Relaxed structures: Fm-3m Co2FeAl(111) on Pm-3n W(111)

3 cells of Co2FeAl(111) on 1 of W(111), with [11-2] along [10-1]; the film is strained by +3.1% and +3.1% in the plane and −3.4% along its normal. The learned potential PET-MAD placed the film on the substrate, for up to three pairs of terminations. DFT then relaxed up to 6 Å on each side of the interface, with the rest of the substrate held and the rest of the film rigid, and the same atoms of each slab alone.

The interface (12 Al, 24 Co, 12 Fe and 32 W atoms), relaxed in r2SCAN+rVV10:
80
Lattice="7.1235 0 0 -3.5617 6.1691 0 0 0 38.4" pbc="T T F"
W 0.003 4.116 7.421
W 1.695 0.169 8.002
W 6.131 1.372 8.006
W 2.876 4.621 8.001
W 3.566 2.055 8.583
W 0.84 2.572 9.286
W -1.748 4.155 9.29
W 0.917 5.606 9.284
W 0.004 0.001 10.11
W 2.7 0.521 10.786
W 5.322 2.075 10.789
W 2.663 3.571 10.788
W 0.002 4.113 11.514
W 5.346 0 12.223
W 0.89 1.537 12.223
W 4.45 4.628 12.223
W 3.561 2.055 12.964
W -0.884 2.567 13.691
W 1.78 4.119 13.691
W -0.896 5.651 13.694
W 3.562 6.168 14.413
W 4.444 0.52 15.141
W 1.792 2.06 15.142
W 4.452 3.585 15.143
W 0 4.112 15.887
W -0.869 1.519 16.595
W 2.68 4.655 16.593
W -1.812 6.161 16.593
W 3.561 2.054 17.381
W 0.976 2.607 18.006
W -1.793 4.016 18.005
W 0.815 5.713 18.006
Co 3.561 6.168 18.614
Fe 2.302 0.154 19.27
Fe 5.836 1.915 19.27
Fe 2.542 4.095 19.269
Co 3.56 2.055 19.956
Co -0.003 4.113 19.963
Al 1.088 2 20.728
Al -2.376 4.221 20.728
Al 1.279 6.111 20.729
Co 2.432 0.025 21.584
Co 5.88 2.092 21.585
Co 2.365 4.044 21.584
Fe 3.558 6.167 22.323
Fe 3.559 2.054 22.406
Fe -0.003 4.11 22.401
Co 1.173 2.035 23.165
Co 4.736 4.128 23.165
Co 1.205 6.166 23.165
Al 5.932 2.056 23.991
Al 2.37 4.107 23.991
Al -1.187 6.166 23.991
Co 3.559 2.053 24.808
Co -0.003 4.109 24.808
Co 3.559 6.166 24.808
Fe 1.184 2.053 25.596
Fe 4.746 4.109 25.596
Fe 1.184 6.166 25.596
Co 5.933 2.053 26.383
Co 2.371 4.109 26.383
Co -1.19 6.166 26.383
Al 3.559 2.053 27.17
Al -0.003 4.109 27.17
Al 3.559 6.166 27.17
Co 1.184 2.053 27.957
Co 4.746 4.109 27.957
Co 1.184 6.166 27.957
Fe 5.933 2.053 28.744
Fe 2.371 4.109 28.744
Fe -1.19 6.166 28.744
Co 3.559 2.053 29.532
Co -0.003 4.109 29.532
Co 3.559 6.166 29.532
Al 1.184 2.053 30.319
Al 4.746 4.109 30.319
Al 1.184 6.166 30.319
Co 5.933 2.053 31.106
Co 2.371 4.109 31.106
Co -1.19 6.166 31.106

The strained slab of Fm-3m Co2FeAl(111) alone (12 Al, 24 Co and 12 Fe atoms), relaxed in r2SCAN+rVV10:
48
Lattice="7.1235 0 0 -3.5617 6.1691 0 0 0 25.6" pbc="T T F"
Fe 2.377 0.001 6.878
Fe -1.184 2.058 6.878
Fe 2.377 4.114 6.878
Co 0.003 0.001 7.553
Co 3.565 2.058 7.553
Co 0.003 4.114 7.553
Al 4.752 0.002 8.305
Al 1.19 2.058 8.305
Al -2.371 4.115 8.305
Co 2.377 0.003 9.14
Co -1.184 2.059 9.14
Co 2.377 4.115 9.14
Fe 0.004 0.003 9.993
Fe 3.565 2.059 9.993
Fe 0.004 4.115 9.993
Co 4.752 0.002 10.759
Co 1.191 2.058 10.759
Co -2.371 4.115 10.759
Al 2.379 0.004 11.578
Al -1.183 2.06 11.578
Al 2.379 4.116 11.578
Co 0.003 0.002 12.406
Co 3.565 2.058 12.406
Co 0.003 4.114 12.406
Fe 4.752 0.002 13.194
Fe 1.19 2.058 13.194
Fe -2.371 4.114 13.194
Co 2.378 0.002 13.981
Co -1.184 2.058 13.981
Co 2.378 4.114 13.981
Al 0.003 0.002 14.768
Al 3.565 2.058 14.768
Al 0.003 4.114 14.768
Co 4.752 0.002 15.555
Co 1.19 2.058 15.555
Co -2.371 4.114 15.555
Fe 2.378 0.002 16.342
Fe -1.184 2.058 16.342
Fe 2.378 4.114 16.342
Co 0.003 0.002 17.13
Co 3.565 2.058 17.13
Co 0.003 4.114 17.13
Al 4.752 0.002 17.917
Al 1.19 2.058 17.917
Al -2.371 4.114 17.917
Co 2.378 0.002 18.704
Co -1.184 2.058 18.704
Co 2.378 4.114 18.704

The interface (12 Al, 24 Co, 12 Fe and 32 W atoms), relaxed in r2SCAN+rVV10:
80
Lattice="7.1235 0 0 -3.5617 6.1691 0 0 0 38.4" pbc="T T F"
W 1.674 0.272 7.579
W 6.058 1.296 7.578
W 2.984 4.595 7.574
W 3.565 2.057 8.073
W 0.815 2.573 8.803
W -1.729 4.174 8.805
W 0.931 5.581 8.799
W 0.005 0 9.63
W 2.724 0.523 10.293
W 5.309 2.091 10.293
W 2.656 3.55 10.295
W 0.002 4.113 10.995
W 0.887 1.541 11.715
W -2.668 4.627 11.715
W 1.782 6.165 11.716
W 3.562 2.056 12.463
W -0.88 2.569 13.182
W 1.778 4.122 13.183
W -0.895 5.647 13.184
W -3.561 6.168 13.919
W 1.807 2.058 14.649
W 4.439 3.573 14.65
W 4.436 0.537 14.651
W -0.001 4.111 15.294
W 1.784 0.015 16.094
W 6.218 1.538 16.094
W 2.681 4.613 16.092
W 3.56 2.055 17.049
W 0.934 2.709 17.469
W -1.689 4.004 17.465
W 0.748 5.626 17.464
W 3.559 6.167 18.129
Fe 2.386 0.12 18.98
Fe 5.824 2.01 18.979
Fe 2.468 4.04 18.98
Co 4.816 0.01 19.796
Co 1.154 1.989 19.797
Co 4.705 4.171 19.798
Al -0.002 4.114 20.296
Al 3.558 2.058 20.509
Al 7.12 0 20.757
Co -1.208 2.11 21.353
Co 2.335 4.072 21.353
Co -1.136 6.161 21.353
Fe 4.745 0.002 22.223
Fe 1.184 2.059 22.223
Fe -2.375 4.114 22.223
Co -0.002 4.116 22.926
Co 3.559 2.059 22.979
Co -0.002 0.004 23.065
Al -1.19 2.073 23.8
Al 2.361 4.109 23.8
Al -1.178 6.165 23.8
Co 4.748 0.004 24.64
Co 1.186 2.061 24.64
Co -2.375 4.117 24.64
Fe -0.001 0.004 25.427
Fe 3.561 2.061 25.427
Fe -0.001 4.117 25.427
Co 2.374 0.004 26.215
Co -1.188 2.061 26.215
Co 2.374 4.117 26.215
Al 4.748 0.004 27.002
Al 1.186 2.061 27.002
Al -2.375 4.117 27.002
Co -0.001 0.004 27.789
Co 3.561 2.061 27.789
Co -0.001 4.117 27.789
Fe 2.374 0.004 28.576
Fe -1.188 2.061 28.576
Fe 2.374 4.117 28.576
Co 4.748 0.004 29.363
Co 1.186 2.061 29.363
Co -2.375 4.117 29.363
Al -0.001 0.004 30.151
Al 3.561 2.061 30.151
Al -0.001 4.117 30.151
Co 2.374 0.004 30.938
Co -1.188 2.061 30.938
Co 2.374 4.117 30.938

The interface (12 Al, 24 Co, 12 Fe and 32 W atoms), relaxed in r2SCAN+rVV10:
80
Lattice="7.1235 0 0 -3.5617 6.1691 0 0 0 38.4" pbc="T T F"
W 1.674 0.272 7.638
W 6.058 1.296 7.637
W 2.984 4.595 7.633
W 3.565 2.057 8.131
W 0.815 2.573 8.862
W -1.729 4.174 8.863
W 0.931 5.581 8.858
W 0.005 0 9.688
W 2.724 0.523 10.352
W 5.309 2.091 10.352
W 2.656 3.55 10.354
W 0.002 4.113 11.054
W 0.887 1.541 11.774
W -2.668 4.627 11.774
W 1.782 6.165 11.774
W 3.562 2.056 12.522
W -0.877 2.568 13.242
W 1.777 4.122 13.243
W -0.895 5.644 13.243
W -3.561 6.167 13.977
W 4.433 0.54 14.71
W 1.812 2.058 14.71
W 4.438 3.568 14.71
W 0 4.11 15.36
W 1.777 0.014 16.146
W 6.22 1.529 16.146
W 2.686 4.618 16.145
W 3.561 2.054 17.147
W 0.925 2.721 17.519
W -1.668 4.002 17.516
W 0.739 5.609 17.515
W 3.561 6.164 18.225
Co 2.358 0.178 18.856
Co 5.784 1.948 18.856
Co 2.538 4.03 18.856
Fe 4.776 0.035 19.898
Fe 1.204 2.005 19.899
Fe 4.697 4.112 19.898
Co -0.003 4.108 20.09
Co 3.559 2.051 20.448
Co 3.558 6.163 20.65
Al -1.191 2.106 21.346
Al 2.325 4.078 21.346
Al -1.142 6.138 21.346
Co 4.765 0.001 22.208
Co 1.179 2.031 22.208
Co 4.731 4.12 22.207
Fe 3.559 2.05 22.976
Fe -0.003 4.108 22.959
Fe 3.559 6.163 23.051
Co -1.19 2.063 23.783
Co 2.361 4.101 23.783
Co -1.18 6.156 23.783
Al 1.184 2.05 24.634
Al 4.746 4.106 24.634
Al 1.184 6.163 24.634
Co 3.558 2.05 25.421
Co -0.003 4.106 25.421
Co 3.558 6.163 25.421
Fe 5.933 2.05 26.209
Fe 2.371 4.106 26.209
Fe -1.191 6.163 26.209
Co 1.184 2.05 26.996
Co 4.746 4.106 26.996
Co 1.184 6.163 26.996
Al 3.558 2.05 27.783
Al -0.003 4.106 27.783
Al 3.558 6.163 27.783
Co 5.933 2.05 28.57
Co 2.371 4.106 28.57
Co -1.191 6.163 28.57
Fe 1.184 2.05 29.357
Fe 4.746 4.106 29.357
Fe 1.184 6.163 29.357
Co 3.558 2.05 30.145
Co -0.003 4.106 30.145
Co 3.558 6.163 30.145
Al 5.933 2.05 30.932
Al 2.371 4.106 30.932
Al -1.191 6.163 30.932

The strained slab of Fm-3m Co2FeAl(111) alone (12 Al, 24 Co and 12 Fe atoms), relaxed in r2SCAN+rVV10:
48
Lattice="7.1235 0 0 -3.5617 6.1691 0 0 0 25.6" pbc="T T F"
Co 5.933 2.053 6.839
Co 2.371 4.109 6.839
Co -1.191 6.166 6.839
Fe 1.184 2.054 7.64
Fe 4.746 4.11 7.64
Fe 1.184 6.166 7.64
Co 3.559 2.053 8.227
Co -0.003 4.11 8.227
Co 3.559 6.166 8.227
Al 5.933 2.053 9.181
Al 2.371 4.109 9.181
Al -1.191 6.165 9.181
Co 1.183 2.052 9.967
Co 4.745 4.108 9.967
Co 1.183 6.164 9.967
Fe 3.558 2.052 10.759
Fe -0.004 4.109 10.759
Fe 3.558 6.165 10.759
Co 5.933 2.053 11.572
Co 2.371 4.109 11.572
Co -1.191 6.165 11.572
Al 1.183 2.052 12.406
Al 4.745 4.108 12.406
Al 1.183 6.164 12.406
Co 3.558 2.052 13.194
Co -0.004 4.108 13.194
Co 3.558 6.164 13.194
Fe 5.932 2.052 13.981
Fe 2.37 4.108 13.981
Fe -1.191 6.164 13.981
Co 1.183 2.052 14.768
Co 4.745 4.108 14.768
Co 1.183 6.164 14.768
Al 3.558 2.052 15.555
Al -0.004 4.108 15.555
Al 3.558 6.164 15.555
Co 5.932 2.052 16.342
Co 2.37 4.108 16.342
Co -1.191 6.164 16.342
Fe 1.183 2.052 17.13
Fe 4.745 4.108 17.13
Fe 1.183 6.164 17.13
Co 3.558 2.052 17.917
Co -0.004 4.108 17.917
Co 3.558 6.164 17.917
Al 5.932 2.052 18.704
Al 2.37 4.108 18.704
Al -1.191 6.164 18.704
